Relaxed structures from a DFT study of Fe on Si's site at the perfect screw dislocation in Si (Fd-3m)

They can include metastable forms and reference structures, such as a clean host or a free molecule. Learned potentials proposed many of the starting structures, and made any amorphous part.

The defect in the dipole's cell (FeSi575, net moment 2 μB), relaxed in r2SCAN:
576
Lattice="20.3435 -18.8596 1.9249 19.8426 18.8596 -1.9245 0 0 15.3992" pbc="T T T"
Si 28.892 9.81 -0.951
Si 13.273 8.997 -0.722
Si 26.661 9.058 -0.735
Si 13.274 6.634 -0.645
Si 15.499 9.782 -0.562
Si 24.411 13.005 -0.572
Si 17.764 5.879 -0.463
Si 24.446 5.916 -0.53
Si 19.973 9.039 -0.493
Si 22.196 9.842 -0.533
Si 15.493 12.14 -0.532
Si 22.187 12.201 -0.482
Si 19.984 6.682 -0.45
Si 17.715 12.937 -0.449
Si 17.795 3.524 -0.322
Si 17.695 15.292 -0.316
Si 19.908 16.104 -0.29
Si 13.572 -0.451 0.047
Si 15.738 0.367 -0.031
Si 39.05 0.386 0.009
Si 19.842 18.456 -0.042
Si 5.593 0.44 0.082
Si 24.648 -3.506 0.39
Si 13.503 -2.811 0.358
Si 28.792 0.555 0.381
Si 5.486 2.784 0.358
Si 34.534 3.483 0.404
Si 26.869 -2.696 0.529
Si 32.318 2.672 0.543
Si 11.318 -3.702 0.644
Si 7.718 3.508 0.606
Si 11.306 -6.022 0.72
Si 7.71 5.883 0.699
Si 29.145 -6.665 0.825
Si 30.014 6.674 0.86
Si 30.022 9.032 0.929
Si 9.054 -6.689 1.046
Si 9.925 6.654 1.042
Si 9.925 9.017 0.958
Si 31.359 -5.886 1.16
Si 31.354 -3.515 1.247
Si 27.762 6.013 1.185
Si 12.16 9.765 1.175
Si 25.549 9.841 1.24
Si 12.206 2.682 1.346
Si 27.749 3.699 1.266
Si 14.407 5.857 1.332
Si 25.546 12.207 1.302
Si 6.761 -2.666 1.381
Si 16.632 6.65 1.435
Si 23.329 6.702 1.406
Si 16.622 9.007 1.382
Si 23.32 9.06 1.374
Si 18.845 9.807 1.43
Si 14.379 12.913 1.388
Si 4.542 -3.49 1.504
Si 33.585 -2.793 1.532
Si 25.57 2.793 1.541
Si 14.426 3.496 1.485
Si 21.108 5.901 1.482
Si 18.833 12.163 1.473
Si 21.053 12.966 1.466
Si 10.287 -0.548 1.604
Si 18.92 2.737 1.637
Si 21.133 3.545 1.615
Si 21.023 15.32 1.608
Si 33.525 -0.451 1.87
Si 23.341 -0.381 1.922
Si 2.191 0.413 1.909
Si 12.408 0.357 1.882
Si 18.995 0.386 1.9
Si 25.505 0.434 1.852
Si 35.731 0.364 1.936
Si 16.787 -0.428 1.952
Si 6.671 -0.341 2.031
Si 19.155 -16.122 2.184
Si 21.367 -15.308 2.204
Si 21.279 -3.54 2.204
Si 16.831 -2.782 2.183
Si 23.49 -2.724 2.248
Si 21.347 -12.952 2.333
Si 19.088 -6.699 2.336
Si 21.306 -5.894 2.344
Si 14.619 -3.587 2.289
Si 35.664 2.708 2.276
Si 4.36 3.572 2.285
Si 16.886 -12.215 2.378
Si 23.565 -12.15 2.406
Si 16.876 -9.858 2.426
Si 23.565 -9.792 2.437
Si 19.097 -9.055 2.381
Si 14.631 -5.943 2.42
Si 14.664 -13.017 2.473
Si 25.789 -6.629 2.505
Si 10.155 -2.773 2.512
Si 12.414 -9.09 2.627
Si 25.784 -8.984 2.571
Si 12.416 -6.741 2.632
Si 28.04 -3.493 2.566
Si 31.158 3.493 2.579
Si 28.025 -5.861 2.688
Si 8.813 2.867 2.653
Si 31.153 5.855 2.71
Si 8.708 0.561 2.931
Si 28.784 0.585 2.861
Si 28.893 9.83 2.908
Si 7.934 -5.869 3.038
Si 11.059 5.85 3.036
Si 32.509 -6.746 3.081
Si 28.907 2.889 3.108
Si 7.946 -3.499 3.156
Si 30.249 -2.761 3.187
Si 11.062 3.483 3.179
Si 13.284 6.636 3.222
Si 26.66 6.723 3.168
Si 13.277 8.996 3.151
Si 26.662 9.077 3.152
Si 24.44 5.932 3.334
Si 15.503 9.782 3.295
Si 22.194 9.833 3.315
Si 15.495 12.138 3.327
Si 24.41 12.99 3.269
Si 34.712 -3.592 3.446
Si 17.759 5.872 3.385
Si 19.981 6.675 3.398
Si 19.97 9.032 3.354
Si 22.186 12.191 3.365
Si 17.714 12.94 3.408
Si 3.391 -2.723 3.487
Si 15.567 2.707 3.472
Si 17.786 3.515 3.525
Si 24.455 3.577 3.461
Si 17.687 15.296 3.545
Si 36.924 -2.786 3.554
Si 22.246 2.768 3.566
Si 19.9 16.105 3.57
Si 26.758 -0.337 3.735
Si 3.232 -0.382 3.828
Si 36.891 -0.434 3.806
Si 15.615 0.362 3.83
Si 22.288 0.417 3.832
Si 39.09 0.383 3.849
Si 19.822 18.454 3.849
Si 13.388 -0.456 3.931
Si 20.101 -0.401 3.858
Si 5.4 0.433 3.903
Si 32.511 0.362 3.884
Si 22.493 -16.096 4.103
Si 18.036 -15.342 4.146
Si 17.948 -3.568 4.123
Si 20.158 -2.754 4.098
Si 30.39 -0.547 4.119
Si 24.633 -3.49 4.232
Si 13.492 -2.801 4.208
Si 5.47 2.792 4.211
Si 18.01 -12.986 4.281
Si 24.686 -12.934 4.333
Si 20.229 -12.18 4.269
Si 20.22 -9.823 4.308
Si 22.442 -9.019 4.347
Si 15.754 -6.725 4.333
Si 22.435 -6.66 4.293
Si 17.971 -5.923 4.255
Si 26.851 -2.669 4.344
Si 34.525 3.49 4.262
Si 13.541 -12.238 4.443
Si 15.758 -9.082 4.367
Si 24.657 -5.853 4.385
Si 32.305 2.685 4.407
Si 26.909 -12.153 4.502
Si 13.539 -9.886 4.506
Si 26.909 -9.798 4.511
Si 11.26 -3.525 4.459
Si 7.656 3.682 4.492
Si 11.266 -5.9 4.557
Si 7.668 6.001 4.564
Si 29.144 -6.689 4.674
Si 30.02 6.655 4.7
Si 29.137 -9.046 4.753
Si 9.927 9.022 4.809
Si 30.02 9.018 4.773
Si 9.051 -6.667 4.907
Si 9.921 6.665 4.887
Si 31.397 -6.024 4.987
Si 31.414 -3.706 5.043
Si 27.803 5.894 5.046
Si 27.809 3.525 5.142
Si 12.157 9.773 5.05
Si 25.534 9.865 5.101
Si 6.771 -2.699 5.202
Si 12.216 2.651 5.226
Si 14.408 5.84 5.191
Si 16.625 9.002 5.235
Si 23.314 9.063 5.23
Si 25.532 12.22 5.162
Si 14.376 12.916 5.248
Si 4.55 -3.51 5.341
Si 14.435 3.476 5.345
Si 21.101 5.905 5.336
Si 16.633 6.643 5.288
Si 23.32 6.706 5.265
Si 18.849 9.804 5.281
Si 18.841 12.162 5.322
Si 21.063 12.968 5.315
Si 33.593 -2.813 5.374
Si 25.581 2.788 5.388
Si 8.689 0.531 5.453
Si 18.914 2.738 5.487
Si 21.126 3.55 5.47
Si 21.037 15.325 5.454
Si 33.66 -0.458 5.719
Si 6.57 -0.374 5.735
Si 18.984 0.387 5.74
Si 25.67 0.443 5.667
Si 16.789 -0.429 5.762
Si 23.453 -0.374 5.763
Si 2.188 0.41 5.817
Si 35.825 0.358 5.783
Si 12.305 0.325 5.877
Si 19.167 -16.126 6.032
Si 16.827 -2.781 6.026
Si 21.378 -15.317 6.052
Si 14.616 -3.591 6.135
Si 21.279 -3.533 6.055
Si 23.491 -2.719 6.098
Si 35.676 2.699 6.117
Si 4.354 3.57 6.142
Si 21.353 -12.961 6.182
Si 16.885 -12.212 6.23
Si 19.098 -9.052 6.233
Si 19.089 -6.695 6.189
Si 21.308 -5.889 6.195
Si 14.664 -13.013 6.331
Si 23.571 -12.158 6.256
Si 16.877 -9.855 6.278
Si 23.562 -9.803 6.285
Si 25.779 -6.661 6.345
Si 14.632 -5.946 6.262
Si 12.408 -9.088 6.45
Si 25.789 -9.022 6.413
Si 12.409 -6.73 6.435
Si 27.998 -3.512 6.376
Si 8.822 2.756 6.36
Si 31.131 3.478 6.447
Si 28.003 -5.877 6.524
Si 10.164 -2.882 6.506
Si 30.374 -0.601 6.612
Si 31.138 5.848 6.563
Si 10.269 -0.576 6.781
Si 28.892 9.813 6.753
Si 7.917 -5.863 6.899
Si 30.25 -2.906 6.873
Si 11.042 5.85 6.88
Si 32.502 -6.735 6.973
Si 7.916 -3.498 7.036
Si 11.031 3.481 7.002
Si 26.665 6.707 6.985
Si 13.277 8.983 7.005
Si 26.662 9.061 6.982
Si 28.923 2.746 7.066
Si 13.276 6.623 7.071
Si 15.502 9.778 7.145
Si 24.412 13.006 7.132
Si 17.765 5.878 7.239
Si 24.446 5.92 7.18
Si 19.974 9.039 7.209
Si 22.196 9.842 7.17
Si 15.498 12.136 7.177
Si 22.188 12.201 7.22
Si 34.698 -3.59 7.305
Si 3.413 -2.724 7.329
Si 15.584 2.71 7.333
Si 24.465 3.565 7.314
Si 19.985 6.682 7.254
Si 17.719 12.935 7.256
Si 36.908 -2.784 7.417
Si 22.252 2.764 7.412
Si 17.796 3.524 7.382
Si 17.696 15.29 7.389
Si 19.908 16.104 7.412
Si 32.38 0.304 7.589
Si 13.573 -0.45 7.75
Si 3.37 -0.379 7.686
Si 20.104 -0.401 7.699
Si 26.662 -0.383 7.696
Si 36.834 -0.438 7.713
Si 15.739 0.367 7.673
Si 22.32 0.413 7.659
Si 39.035 0.38 7.728
Si 19.843 18.456 7.664
Si 5.595 0.44 7.784
Si 20.158 -2.753 7.949
Si 28.792 0.502 7.907
Si 22.485 -16.095 7.968
Si 18.041 -15.342 7.991
Si 17.945 -3.562 7.973
Si 18.012 -12.988 8.128
Si 20.23 -12.183 8.115
Si 22.429 -6.67 8.142
Si 17.966 -5.92 8.105
Si 24.618 -3.517 8.072
Si 13.505 -2.81 8.06
Si 5.486 2.785 8.059
Si 34.524 3.464 8.097
Si 24.686 -12.934 8.194
Si 20.219 -9.828 8.156
Si 15.752 -9.082 8.218
Si 22.439 -9.026 8.195
Si 15.746 -6.724 8.185
Si 24.649 -5.873 8.227
Si 26.83 -2.714 8.194
Si 32.308 2.636 8.223
Si 13.526 -12.231 8.295
Si 11.319 -3.701 8.345
Si 7.718 3.511 8.307
Si 26.902 -12.134 8.4
Si 13.524 -9.866 8.354
Si 26.903 -9.785 8.388
Si 11.306 -6.021 8.421
Si 7.71 5.886 8.4
Si 29.132 -6.683 8.515
Si 29.138 -9.043 8.603
Si 30.021 6.664 8.556
Si 30.023 9.024 8.628
Si 9.055 -6.687 8.748
Si 9.925 6.658 8.743
Si 9.922 9.024 8.66
Si 31.351 -5.926 8.845
Si 31.348 -3.563 8.897
Si 27.786 5.961 8.893
Si 12.151 9.788 8.887
Si 25.549 9.843 8.949
Si 12.206 2.681 9.048
Si 27.794 3.626 8.976
Si 14.408 5.853 9.041
Si 25.546 12.209 9.007
Si 6.762 -2.665 9.082
Si 16.632 6.649 9.138
Si 23.329 6.703 9.113
Si 16.624 9.006 9.086
Si 23.321 9.061 9.078
Si 18.846 9.807 9.132
Si 14.373 12.925 9.088
Si 4.543 -3.49 9.205
Si 33.562 -2.799 9.229
Si 25.593 2.783 9.245
Si 14.426 3.493 9.19
Si 21.109 5.901 9.186
Si 18.836 12.163 9.175
Si 21.055 12.967 9.167
Si 10.287 -0.548 9.304
Si 18.922 2.736 9.341
Si 21.136 3.545 9.322
Si 21.026 15.321 9.308
Si 33.369 -0.468 9.589
Si 23.398 -0.382 9.645
Si 35.629 0.343 9.648
Si 2.192 0.415 9.611
Si 12.406 0.357 9.583
Si 18.997 0.385 9.61
Si 25.587 0.429 9.578
Si 16.788 -0.43 9.656
Si 6.676 -0.34 9.73
Si 19.148 -16.128 9.891
Si 21.362 -15.312 9.907
Si 21.284 -3.539 9.906
Si 16.833 -2.783 9.886
Si 21.342 -12.957 10.035
Si 19.088 -6.701 10.037
Si 21.307 -5.895 10.045
Si 14.62 -3.589 9.991
Si 23.499 -2.729 9.952
Si 35.636 2.689 9.98
Si 4.361 3.576 9.985
Si 16.879 -12.224 10.077
Si 23.561 -12.154 10.107
Si 16.874 -9.864 10.126
Si 23.559 -9.797 10.137
Si 19.095 -9.059 10.081
Si 14.631 -5.945 10.121
Si 14.657 -13.031 10.169
Si 25.773 -6.639 10.199
Si 27.989 -3.518 10.206
Si 10.154 -2.773 10.213
Si 12.414 -9.094 10.328
Si 25.778 -8.992 10.269
Si 12.417 -6.744 10.333
Si 31.169 3.472 10.27
Si 28.006 -5.878 10.371
Si 29.009 0.393 10.392
Si 8.814 2.869 10.353
Si 31.155 5.839 10.406
Si 8.711 0.563 10.631
Si 28.895 9.824 10.607
Si 7.935 -5.868 10.74
Si 30.16 -2.64 10.672
Si 11.058 5.855 10.736
Si 32.492 -6.711 10.794
Si 28.968 2.734 10.796
Si 26.668 9.059 10.849
Si 7.946 -3.498 10.857
Si 11.062 3.487 10.879
Si 13.281 6.646 10.923
Si 26.674 6.697 10.865
Si 13.272 9.012 10.853
Si 24.448 5.922 11.034
Si 15.501 9.789 10.993
Si 22.193 9.835 11.016
Si 15.491 12.146 11.024
Si 24.409 12.996 10.969
Si 34.702 -3.579 11.145
Si 17.759 5.871 11.086
Si 19.98 6.676 11.098
Si 19.971 9.033 11.055
Si 22.186 12.193 11.065
Si 17.712 12.943 11.106
Si 3.393 -2.72 11.186
Si 15.567 2.702 11.172
Si 17.785 3.514 11.225
Si 24.472 3.567 11.163
Si 17.688 15.299 11.241
Si 36.918 -2.782 11.253
Si 22.258 2.762 11.267
Si 19.901 16.108 11.266
Si 3.239 -0.379 11.525
Si 26.904 -0.383 11.456
Si 36.857 -0.43 11.494
Si 15.61 0.359 11.529
Si 22.315 0.412 11.539
Si 39.069 0.384 11.541
Si 19.825 18.458 11.533
Si 13.384 -0.458 11.63
Si 20.118 -0.404 11.56
Si 32.241 0.291 11.644
Si 5.405 0.437 11.601
Si 22.494 -16.094 11.804
Si 18.015 -15.356 11.847
Si 17.954 -3.57 11.825
Si 20.166 -2.756 11.802
Si 24.641 -3.501 11.935
Si 13.491 -2.803 11.908
Si 5.473 2.796 11.91
Si 17.998 -12.998 11.982
Si 24.689 -12.928 12.034
Si 20.22 -12.187 11.97
Si 20.216 -9.829 12.008
Si 22.439 -9.023 12.048
Si 15.755 -6.729 12.033
Si 22.434 -6.664 11.995
Si 17.972 -5.925 11.956
Si 26.871 -2.707 12.044
Si 34.49 3.458 11.964
Si 13.539 -12.249 12.141
Si 15.756 -9.087 12.067
Si 24.658 -5.86 12.087
Fe 30.194 -0.772 12.061
Si 32.254 2.645 12.129
Si 26.913 -12.142 12.202
Si 13.538 -9.894 12.206
Si 26.913 -9.784 12.211
Si 11.258 -3.527 12.159
Si 7.659 3.689 12.192
Si 11.266 -5.902 12.257
Si 7.672 6.01 12.264
Si 29.137 -6.654 12.365
Si 30.024 6.642 12.398
Si 29.143 -9.02 12.451
Si 9.927 9.043 12.505
Si 30.02 9.007 12.47
Si 9.051 -6.671 12.606
Si 31.355 -5.868 12.647
Si 9.923 6.68 12.585
Si 31.363 -3.482 12.69
Si 27.819 5.843 12.73
Si 12.143 9.834 12.728
Si 27.845 3.454 12.828
Si 25.535 9.865 12.79
Si 6.771 -2.697 12.901
Si 12.215 2.651 12.924
Si 14.408 5.839 12.885
Si 16.624 9.005 12.932
Si 23.315 9.061 12.926
Si 25.532 12.22 12.857
Si 14.369 12.934 12.938
Si 4.55 -3.506 13.041
Si 14.434 3.475 13.042
Si 21.102 5.904 13.032
Si 16.632 6.645 12.986
Si 23.321 6.703 12.96
Si 18.848 9.806 12.979
Si 18.84 12.164 13.019
Si 21.061 12.97 13.013
Si 33.591 -2.767 13.068
Si 25.603 2.767 13.083
Si 8.69 0.534 13.153
Si 18.914 2.737 13.183
Si 21.127 3.549 13.164
Si 21.037 15.327 13.152
Si 6.571 -0.372 13.434
Si 33.609 -0.416 13.412
Si 18.979 0.384 13.429
Si 25.744 0.424 13.363
Si 16.786 -0.433 13.456
Si 23.5 -0.381 13.458
Si 2.191 0.413 13.508
Si 35.797 0.372 13.464
Si 12.303 0.326 13.575
Si 19.161 -16.126 13.73
Si 16.826 -2.784 13.724
Si 21.374 -15.316 13.75
Si 14.615 -3.594 13.834
Si 21.293 -3.533 13.759
Si 23.512 -2.723 13.807
Si 35.672 2.708 13.816
Si 4.357 3.573 13.84
Si 21.352 -12.959 13.881
Si 16.87 -12.226 13.931
Si 19.094 -9.057 13.933
Si 19.09 -6.698 13.89
Si 21.311 -5.89 13.897
Si 14.645 -13.036 14.033
Si 23.572 -12.155 13.956
Si 16.871 -9.864 13.978
Si 23.566 -9.798 13.986
Si 14.63 -5.95 13.961
Si 12.407 -9.093 14.149
Si 25.793 -9.012 14.115
Si 12.407 -6.735 14.134
Si 25.788 -6.65 14.051
Si 28.022 -3.492 14.095
Si 8.823 2.758 14.059
Si 28.013 -5.859 14.234
Si 10.162 -2.882 14.205
Si 31.115 3.481 14.166
Si 31.134 5.849 14.272
Si 10.268 -0.576 14.481
Si 30.425 -0.467 14.505
Si 32.474 -6.649 14.64
Si 7.917 -5.864 14.597
Si 30.252 -2.793 14.618
Si 11.042 5.854 14.575
Si 7.915 -3.498 14.735
Si 11.031 3.484 14.699
Si 26.664 6.705 14.655
Si 28.913 2.755 14.816
Si 34.696 -3.574 14.993
Si 3.412 -2.722 15.027
Si 15.583 2.709 15.029
Si 24.465 3.559 14.999
Si 36.911 -2.776 15.109
Si 22.249 2.762 15.103
Si 22.308 0.409 15.33
Si 3.368 -0.378 15.382
Si 20.095 -0.403 15.381
Si 26.691 -0.369 15.429
Si 36.855 -0.428 15.379
Si 32.45 0.347 15.362
Si 20.157 -2.754 15.645
Si 22.487 -16.093 15.663
Si 18.039 -15.337 15.689
Si 17.944 -3.564 15.67
Si 18.012 -12.984 15.827
Si 20.231 -12.18 15.813
Si 22.437 -6.664 15.844
Si 17.964 -5.921 15.804
Si 24.69 -12.93 15.893
Si 20.222 -9.825 15.855
Si 15.75 -9.083 15.917
Si 22.443 -9.021 15.895
Si 15.745 -6.725 15.883
Si 24.659 -5.863 15.934
Si 13.522 -12.233 15.997
Si 26.905 -12.128 16.1
Si 13.523 -9.868 16.053
Si 26.909 -9.777 16.09
Si 29.143 -9.029 16.306
